Relaxed structures: Co5B2Si

In Co5B2Si, one Co atom in 20 (3-fold site) was replaced by Fe, Ir or Pt. All runs used one cell of 32 atoms, in which the atoms and the lattice relaxed.

Co5B2Si (Fmmm), spin-polarized, relaxed in r2SCAN:
{"group": "Fmmm", "cell": {"a": 7.781, "b": 7.787, "c": 9.762}, "sites": [["B", "8g", 0.127, 0, 0], ["B", "8h", 0, 0.1273, 0.5], ["Co", "8e", 0.25, 0.25, 0], ["Co", "16m", 0, 0.1624, 0.137], ["Co", "16n", 0.1624, 0, 0.3629], ["Si", "8f", 0.25, 0.25, 0.25]]}

Co5B2Si (Fmmm), spin-polarized, relaxed in PBEsol:
{"group": "Fmmm", "cell": {"a": 7.676, "b": 7.677, "c": 9.789}, "sites": [["B", "8g", 0.1259, 0, 0.5], ["B", "8h", 0, 0.126, 0], ["Co", "8e", 0.25, 0.25, 0], ["Co", "16m", 0, 0.1657, 0.3642], ["Co", "16n", 0.1657, 0, 0.1358], ["Si", "8f", 0.25, 0.25, 0.25]]}

Co5B2Si (Fmmm), spin-polarized, relaxed in HSE06 (doubtful):
{"group": "Fmmm", "cell": {"a": 7.806, "b": 7.808, "c": 9.915}, "sites": [["B", "8g", 0.1231, 0, 0.5], ["B", "8h", 0, 0.1232, 0], ["Co", "8e", 0.25, 0.25, 0], ["Co", "16m", 0, 0.1642, 0.3617], ["Co", "16n", 0.1642, 0, 0.1384], ["Si", "8f", 0.25, 0.25, 0.25]]}

Fe substituting for Co (3-fold site) in Co5B2Si (Fmmm), 1 in 20, spin-polarized, relaxed in r2SCAN:
32
Lattice="-2.7502 2.7591 4.8902 2.7591 -2.7502 4.8902 5.4977 5.4977 0.0098" pbc="T T T"
Co 1.852 0.888 1.344
Co 3.642 4.6 1.35
Si 2.764 2.741 2.462
Si 5.498 5.498 2.453
Co 1.859 -0.895 3.548
Co 3.637 0.882 3.529
Co 0.894 1.858 3.552
Co 4.612 3.643 3.56
Co 1.857 4.612 3.565
Co 3.655 6.41 3.561
B 3.459 -0.691 4.887
B 2.064 0.704 4.887
B 4.799 2.045 4.896
B -0.694 2.061 4.895
Co 8.254 2.747 4.9
Co 2.749 2.751 4.894
B 6.201 3.446 4.902
B 0.7 3.455 4.9
B 3.454 4.802 4.892
Co -0.004 5.503 4.894
Co 5.501 5.499 4.9
B 2.047 6.208 4.892
Co 1.866 -0.889 6.219
Fe 3.67 0.915 6.248
Co 0.892 1.857 6.234
Co 4.605 3.646 6.24
Co 1.864 4.619 6.234
Co 3.644 6.398 6.237
Si 5.502 5.502 7.344
Si 2.746 2.768 7.352
Co 1.863 0.898 8.442
Co 3.648 4.617 8.451

Fe substituting for Co (3-fold site) in Co5B2Si (Fmmm), 1 in 20, spin-polarized, relaxed in PBEsol:
32
Lattice="-2.7164 2.7183 4.8928 2.7183 -2.7164 4.8928 5.4281 5.4281 0.0021" pbc="T T T"
Co 2.706 2.714 0.008
Co 1.819 0.896 1.336
Co 3.616 4.529 1.333
Si 5.429 5.426 2.448
Si 2.728 2.712 2.455
Co 1.813 -0.904 3.551
Co 3.609 0.892 3.563
Co 0.892 1.832 3.553
Co 4.53 3.619 3.574
Co 1.817 4.534 3.556
Co 3.6 6.318 3.556
Co 2.721 -2.709 4.893
B 3.4 -0.698 4.875
Co 0.009 0.003 4.893
B 2.019 0.683 4.875
B -0.687 2.031 4.896
B 4.75 2.033 4.895
Co 2.715 2.707 4.9
B 0.683 3.4 4.901
B 6.118 3.4 4.898
B 3.402 4.741 4.902
B 2.024 6.119 4.902
Co 1.838 -0.879 6.244
Fe 3.602 0.884 6.221
Co 0.897 1.82 6.228
Co 4.53 3.617 6.226
Co 1.81 4.528 6.211
Co 3.614 6.331 6.214
Si 2.713 2.729 7.348
Si 5.427 5.43 7.341
Co 1.833 0.893 8.446
Co 3.62 4.531 8.466

Fe substituting for Co (3-fold site) in Co5B2Si (Fmmm), 1 in 20, spin-polarized, relaxed in HSE06 (doubtful):
32
Lattice="-2.7427 2.7404 5.0462 2.7404 -2.7427 5.0462 5.5293 5.5293 -0.0025" pbc="T T T"
Co 1.811 0.964 1.408
Co 3.682 4.644 1.379
Si 2.805 2.785 2.539
Si 5.522 5.514 2.527
Co 1.835 -0.907 3.648
Co 3.616 0.874 3.606
Co 0.935 1.825 3.67
Co 4.636 3.689 3.654
Co 1.811 4.553 3.713
Co 3.702 6.443 3.667
B 3.401 -0.648 5.03
Co -0.009 0.007 5.049
Co 5.481 0.053 5.033
B 2.093 0.659 5.03
B 4.867 2.125 5.022
Co -2.735 2.733 5.049
Co 2.795 2.739 5.033
B 6.179 3.438 5.026
B 3.441 4.835 5.015
B 2.093 6.183 5.015
B -0.663 2.078 5.09
B 0.69 3.431 5.087
Co 1.809 -0.932 6.428
Co 4.642 3.681 6.425
Co 1.874 4.616 6.396
Co 3.671 6.412 6.417
Fe 3.674 0.933 6.455
Co 0.963 1.81 6.454
Si 2.784 2.804 7.585
Si 5.513 5.521 7.573
Co 1.824 0.934 8.716
Co 3.688 4.635 8.7

Ir substituting for Co (3-fold site) in Co5B2Si (Fmmm), 1 in 20, spin-polarized, relaxed in r2SCAN:
32
Lattice="-2.7678 2.7834 4.9114 2.7834 -2.7678 4.9114 5.5227 5.5227 0.0175" pbc="T T T"
Co 5.526 5.516 0.03
Co 1.886 0.897 1.341
Co 3.667 4.616 1.357
Si 2.81 2.748 2.503
Si 5.529 5.52 2.464
Co 1.858 -0.917 3.574
Co 3.652 0.876 3.58
Co 0.875 1.859 3.574
Co 4.654 3.677 3.579
Co 1.91 4.686 3.603
Co 3.678 6.453 3.596
B 3.465 -0.77 4.886
B 2.005 0.689 4.886
B -0.701 2.075 4.926
B 4.866 2.091 4.901
Co 2.747 2.808 4.875
B 6.225 3.449 4.927
B 0.713 3.488 4.908
B 3.477 4.844 4.932
Co 0.033 5.523 4.875
Co 5.523 5.534 4.941
B 2.069 6.252 4.932
Co 1.834 -0.941 6.255
Ir 3.682 0.906 6.289
Co 0.905 1.894 6.253
Co 4.624 3.675 6.269
Co 1.867 4.643 6.272
Co 3.661 6.436 6.276
Si 2.756 2.817 7.414
Si 5.528 5.537 7.375
Co 1.867 0.883 8.486
Co 3.685 4.662 8.49

Ir substituting for Co (3-fold site) in Co5B2Si (Fmmm), 1 in 20, spin-polarized, relaxed in PBEsol:
32
Lattice="-2.7286 2.7522 4.9231 2.7522 -2.7286 4.9231 5.4418 5.4418 0.0268" pbc="T T T"
Co 3.639 4.526 1.334
Co 1.851 0.89 1.352
Si 2.789 2.708 2.524
Si 5.446 5.443 2.477
Co 1.805 -0.935 3.591
Co 3.629 0.888 3.621
Co 0.881 1.839 3.573
Co 4.56 3.664 3.624
Co 1.86 4.6 3.634
Co 3.651 6.391 3.625
B 3.42 -0.76 4.878
Co 0.012 0.034 4.929
B 1.98 0.68 4.878
B -0.676 2.064 4.933
B 4.803 2.062 4.912
Co -2.706 2.752 4.929
Co 2.706 2.753 4.91
B 0.698 3.438 4.929
B 6.133 3.393 4.942
Co 0.013 5.446 4.91
B 3.416 4.789 4.951
B 2.048 6.156 4.951
Co 1.791 -0.949 6.247
Ir 3.62 0.88 6.332
Co 0.902 1.862 6.275
Co 4.538 3.651 6.257
Co 1.822 4.562 6.279
Co 3.635 6.376 6.281
Si 2.72 2.8 7.447
Si 5.455 5.458 7.4
Co 1.851 0.892 8.496
Co 3.676 4.572 8.547

Pt substituting for Co (3-fold site) in Co5B2Si (Fmmm), 1 in 20, spin-polarized, relaxed in r2SCAN:
32
Lattice="-2.7634 2.7847 4.9334 2.7847 -2.7634 4.9334 5.5256 5.5256 0.024" pbc="T T T"
Co 1.888 0.899 1.348
Co 3.68 4.633 1.364
Si 0.013 0.003 2.458
Si 2.834 2.751 2.522
Co 1.858 -0.916 3.586
Co 3.652 0.878 3.599
Co 0.894 1.86 3.598
Co 4.662 3.69 3.597
Co 1.916 4.69 3.638
Co 3.683 6.457 3.617
B 3.457 -0.774 4.895
Co -0.001 0.023 4.939
B 2 0.683 4.895
B -0.692 2.082 4.942
B 4.88 2.106 4.913
Co -2.751 2.773 4.939
Co 2.772 2.796 4.907
B 6.224 3.45 4.943
B 0.714 3.488 4.931
B 3.482 4.85 4.961
B 2.076 6.256 4.961
Co 1.804 -0.97 6.27
Co 0.91 1.898 6.282
Co 4.644 3.69 6.298
Co 1.864 4.638 6.285
Co 3.667 6.441 6.309
Pt 3.653 0.879 6.393
Si 0.014 0.024 7.391
Si 2.761 2.845 7.456
Co 1.87 0.905 8.532
Co 3.701 4.672 8.53
Co 2.806 2.783 9.84

Pt substituting for Co (3-fold site) in Co5B2Si (Fmmm), 1 in 20, spin-polarized, relaxed in PBEsol:
32
Lattice="-2.7152 2.7558 4.9352 2.7558 -2.7152 4.9352 5.4603 5.4603 0.0458" pbc="T T T"
Co 1.849 0.908 1.338
Co 3.66 4.544 1.354
Si 0.015 0.02 2.45
Si 2.824 2.721 2.548
Co 1.8 -0.935 3.606
Co 3.617 0.882 3.597
Co 0.922 1.825 3.621
Co 4.585 3.7 3.647
Co 3.698 6.433 3.646
Co 1.896 4.632 3.68
B 3.411 -0.732 4.894
Co 0.008 0.043 4.941
B 2.003 0.675 4.894
B -0.655 2.081 4.95
B 4.812 2.077 4.915
Co -2.692 2.743 4.941
Co 2.758 2.744 4.932
B 0.715 3.451 4.933
B 6.14 3.404 4.963
B 3.446 4.817 4.978
B 2.082 6.182 4.978
Co 1.769 -0.966 6.213
Co 0.928 1.869 6.273
Co 4.565 3.68 6.289
Co 1.837 4.573 6.269
Co 3.666 6.402 6.318
Pt 3.609 0.874 6.462
Si 0.04 0.035 7.385
Si 2.741 2.844 7.483
Co 1.845 0.942 8.556
Co 3.72 4.605 8.582
Co 2.764 2.779 9.868

Pt substituting for Co (3-fold site) in Co5B2Si (Fmmm), 1 in 20, spin-polarized, relaxed in HSE06 (doubtful):
32
Lattice="-2.8062 2.808 5.0904 2.808 -2.8062 5.0904 5.5107 5.5107 0.0029" pbc="T T T"
Co 1.885 0.879 1.399
Co 3.698 4.59 1.413
Si 2.797 2.76 2.564
Si 5.524 5.489 2.555
Co 3.644 6.451 3.648
Co 1.868 -0.939 3.651
Co 3.725 0.918 3.672
Co 0.898 1.877 3.692
Co 4.622 3.667 3.743
Co 1.791 4.598 3.705
B 3.423 -0.768 4.999
B 2.039 0.615 4.999
Co 0.016 0.014 5.084
B -0.678 2.129 5.084
B 4.916 2.109 5.108
Co 2.753 2.788 5.09
B 0.615 3.422 5.083
B 6.194 3.386 5.117
B 3.404 4.893 5.111
Co -0.019 5.56 5.09
B 2.086 6.211 5.111
Co 1.794 -1.013 6.514
Pt 3.635 0.828 6.511
Co 0.88 1.886 6.489
Co 4.591 3.699 6.504
Co 1.81 4.617 6.51
Co 3.673 6.48 6.491
Si 5.49 5.525 7.646
Si 2.761 2.798 7.654
Co 1.878 0.899 8.783
Co 3.668 4.623 8.834
Co 0.015 0.016 10.174
